Relaxed crystal structures

Gd2CuO4 (I4/mmm), relaxed in r2SCAN+U+rVV10:
{"group": "I4/mmm", "cell": {"a": 3.877, "c": 11.779}, "sites": [["Gd", "4e", 0, 0, 0.3503], ["Cu", "2a", 0, 0, 0], ["O", "4c", 0, 0.5, 0], ["O", "4d", 0, 0.5, 0.25]]}

CuSi2O5 (Pbam), relaxed in r2SCAN+U+rVV10:
{"group": "Pbam", "cell": {"a": 7.623, "b": 8.632, "c": 2.825}, "sites": [["Cu", "2a", 0, 0, 0], ["Si", "4h", 0.1491, 0.368, 0.5], ["O", "4h", 0.343, 0.4396, 0.5], ["O", "4g", 0.1244, 0.2704, 0], ["O", "2d", 0, 0.5, 0.5]]}

LiCuO2 (P21/m), relaxed in r2SCAN+U+rVV10:
{"group": "P2_1/m", "cell": {"a": 10.651, "b": 2.685, "c": 5.461, "beta": 106.27}, "sites": [["Cu", "2e", 0.1208, 0.25, 0.9376], ["Li", "2e", 0.1192, 0.25, 0.4387], ["O", "2e", 0.0893, 0.75, 0.701], ["O", "2e", 0.1491, 0.75, 0.1747], ["Cu", "2e", 0.3698, 0.75, 0.8165], ["Li", "2e", 0.3457, 0.75, 0.3041], ["O", "2e", 0.3443, 0.25, 0.5795], ["O", "2e", 0.3824, 0.25, 0.0514]]}
